Relaxed structures: P21/m NbSe3(001) on I-42d SiO2(001)

2 cells of NbSe3(001) on 3 of SiO2(001), with [010] along [110]; the film is strained by +2.8% and −1.2% in the plane and +0.2% along its normal. The learned potential PET-MAD placed the film on the substrate, for up to three pairs of terminations. DFT then relaxed up to 6 Å on each side of the interface, with the rest of the substrate held and the rest of the film rigid, and the same atoms of each slab alone.

The strained slab of P21/m NbSe3(001) alone (12 Nb and 36 Se atoms), relaxed in r2SCAN+rVV10:
48
Lattice="4.8856 4.8856 0 -9.7713 4.8856 0 0 0 26.88" pbc="T T F"
Se -3.196 2.69 6.907
Se -0.757 5.135 6.91
Se 0.134 1.8 7.147
Se 2.574 4.246 7.148
Se -5.654 5.15 7.101
Se -3.2 7.581 7.092
Nb -3.17 5.097 7.928
Nb -0.716 7.55 7.928
Nb -1.83 1.325 8.877
Nb 0.61 3.765 8.876
Se 0.799 1.136 9.269
Se 3.241 3.582 9.27
Se -5.187 4.681 9.566
Se -2.737 7.117 9.557
Se -1.835 3.77 9.802
Se 0.609 6.212 9.801
Se -1.712 1.197 11.603
Se 0.73 3.639 11.603
Se -4.269 3.768 12.021
Se -1.826 6.21 12.021
Se -7.512 4.598 12.151
Se -5.069 7.041 12.151
Nb -1.688 3.641 12.65
Nb 0.755 6.083 12.65
Nb -5.662 5.182 13.934
Nb -3.219 7.624 13.934
Se -2.314 1.811 14.427
Se 0.129 4.254 14.427
Se -8.276 5.366 14.355
Se -5.834 7.809 14.355
Se -3.151 5.095 14.71
Se -0.708 7.538 14.71
Se -5.72 5.232 16.647
Se -3.277 7.675 16.647
Se 0.715 1.243 16.836
Se 3.158 3.686 16.836
Se -3.027 2.54 17.103
Se -0.584 4.982 17.103
Nb -3.213 5.167 17.463
Nb -0.771 7.609 17.463
Nb -7.178 6.697 18.571
Nb -4.735 9.14 18.571
Se -3.825 3.335 19.25
Se -1.382 5.778 19.25
Se -7.074 4.144 19.355
Se -4.631 6.587 19.355
Se 0.499 1.46 19.999
Se 2.942 3.903 19.999

The interface (12 Nb, 60 O, 36 Se and 30 Si atoms), relaxed in r2SCAN+rVV10:
138
Lattice="4.8856 4.8856 0 -9.7713 4.8856 0 0 0 44.8" pbc="T T F"
O -2.706 3.161 6.55
O 2.179 3.161 6.55
O -2.706 8.046 6.55
Si -7.086 4.274 7.437
Si -2.2 4.274 7.437
Si 2.685 4.274 7.437
O -5.567 4.529 7.852
O -0.682 4.529 7.852
O 4.204 4.529 7.852
O -7.985 5.303 8.296
O -3.099 5.303 8.296
O 1.787 5.303 8.296
Si -9.439 5.085 8.976
Si -4.553 5.085 8.976
Si 0.332 5.085 8.976
O -0.258 1.563 9.591
O -5.143 6.449 9.591
O -0.258 6.449 9.591
O -4.333 3.999 10.151
O 0.553 3.999 10.151
O -4.333 8.884 10.151
Si -4.828 2.606 10.784
Si 0.057 2.606 10.784
Si -4.828 7.492 10.784
O -3.687 1.95 11.715
O 1.199 1.95 11.715
O -1.257 2.931 11.651
O -3.687 6.835 11.715
O -6.142 7.817 11.651
O -1.257 7.817 11.651
Si -2.443 2.443 12.617
Si 2.443 2.443 12.617
Si -2.443 7.329 12.617
O -1.916 1.221 13.53
O -2.97 3.664 13.53
O 1.916 3.664 13.53
O -6.801 6.107 13.53
O -1.916 6.107 13.53
O -2.97 8.55 13.53
Si -7.328 4.886 14.442
Si -2.443 4.886 14.442
Si 2.443 4.886 14.442
O -6.107 4.359 15.354
O -1.221 4.359 15.354
O 3.664 4.359 15.354
O -8.55 5.413 15.354
O -3.664 5.413 15.354
O 1.221 5.413 15.354
Si 0 0 16.266
Si -4.886 4.886 16.266
Si 0 4.886 16.266
O -0.527 1.221 17.179
O -4.358 3.664 17.179
O 0.527 3.664 17.179
O -5.413 6.107 17.179
O -0.527 6.107 17.179
O -4.359 8.55 17.179
Si -4.886 2.443 18.091
Si 0 2.443 18.091
Si -4.886 7.329 18.091
O 1.244 1.897 18.961
O -3.652 1.987 19.03
O -1.192 2.953 19.027
O -3.669 6.834 19.021
O -1.214 7.809 19.029
O -6.101 7.86 19.015
Si 2.372 2.58 19.887
Si -2.49 7.45 19.941
Si -2.445 2.546 19.951
O -7.847 3.946 20.619
O 1.752 3.913 20.552
O -2.848 3.863 20.76
O -2.041 1.377 20.987
O -6.974 6.413 21.034
O -2.148 6.37 21.079
Si 2.154 4.99 21.688
Si -7.569 5.09 21.728
Si -2.657 5.043 21.843
O -9.042 5.365 22.381
O -4.105 5.196 22.52
O 0.879 5.423 22.566
O 3.25 4.284 22.662
O -6.585 4.597 22.887
O -1.598 4.731 23.011
Si -4.987 9.046 23.027
Si -0.08 4.503 23.525
Si -5.133 4.577 23.591
O 0.391 3.032 23.725
O -4.323 7.832 23.661
O -4.83 3.143 24.232
Se -5.174 5.693 25.57
Se -2.344 2.923 25.67
Se -0.057 5.401 25.734
Se 0.916 2.117 25.779
Se -2.717 7.861 25.808
Se 3.305 4.611 25.852
Nb -4.851 3.15 26.298
Nb -2.669 5.319 26.519
Nb -0.97 1.567 27.628
Nb 1.437 3.953 27.599
Se -8.148 6.245 27.953
Se -1.947 7.462 27.989
Se -5.697 8.686 28.002
Se -4.364 4.852 28.326
Se 1.385 6.483 28.425
Se -1.059 4.047 28.466
Se -0.897 1.437 30.422
Se 1.546 3.88 30.422
Se -7.382 5.495 30.714
Se -4.939 7.938 30.714
Se -3.609 4.131 30.767
Se -1.166 6.574 30.767
Nb -0.982 3.956 31.195
Nb 1.461 6.399 31.195
Nb -9.204 4.87 32.489
Nb -6.761 7.313 32.489
Se -2.829 3.356 32.98
Se -0.386 5.799 32.98
Se 0.436 2.557 33.116
Se 2.879 5 33.116
Se -6.755 4.887 33.533
Se -4.312 7.33 33.533
Se -9.333 5.017 35.351
Se -6.89 7.46 35.351
Se -0.462 3.466 35.581
Se 1.981 5.909 35.581
Se -4.257 4.824 35.853
Se -1.814 7.266 35.853
Nb -6.88 5.006 36.255
Nb -4.438 7.449 36.255
Nb -0.884 1.449 37.223
Nb 1.558 3.892 37.223
Se -0.925 3.929 38.032
Se -4.925 5.493 37.982
Se 1.518 6.372 38.032
Se -2.482 7.936 37.982
Se -8.243 6.366 38.253
Se -5.801 8.808 38.253

The strained slab of P21/m NbSe3(001) alone (12 Nb and 36 Se atoms), relaxed in r2SCAN+rVV10:
48
Lattice="4.8856 4.8856 0 -9.7713 4.8856 0 0 0 26.88" pbc="T T F"
Se -4.606 5.185 6.9
Se -2.163 7.628 6.9
Se -2.367 2.94 7.484
Se 0.076 5.383 7.484
Se 0.88 2.137 7.603
Se 3.322 4.58 7.604
Nb -4.903 3.038 8.268
Nb -2.461 5.48 8.268
Nb -0.966 1.541 9.387
Nb 1.476 3.984 9.387
Se -8.101 6.233 9.733
Se -5.658 8.676 9.733
Se -4.329 4.9 10.027
Se -1.886 7.343 10.027
Se -1.022 4.038 10.218
Se 1.42 6.481 10.218
Se -0.89 1.471 12.157
Se 1.552 3.914 12.157
Se -7.375 5.529 12.45
Se -4.932 7.972 12.45
Se -3.602 4.165 12.502
Se -1.159 6.608 12.502
Nb -0.975 3.99 12.931
Nb 1.468 6.433 12.931
Nb -9.197 4.904 14.224
Nb -6.754 7.347 14.224
Se -2.822 3.39 14.716
Se -0.38 5.833 14.716
Se 0.443 2.591 14.851
Se 2.886 5.034 14.851
Se -6.748 4.921 15.268
Se -4.305 7.364 15.268
Se -9.326 5.051 17.087
Se -6.884 7.494 17.087
Se -0.455 3.5 17.316
Se 1.988 5.943 17.316
Se -4.25 4.858 17.588
Se -1.807 7.301 17.588
Nb -6.874 5.041 17.99
Nb -4.431 7.483 17.99
Nb -0.878 1.483 18.958
Nb 1.565 3.926 18.958
Se -4.918 5.527 19.718
Se -2.475 7.97 19.718
Se -0.918 3.963 19.767
Se 1.525 6.406 19.767
Se -8.237 6.4 19.988
Se -5.794 8.843 19.988
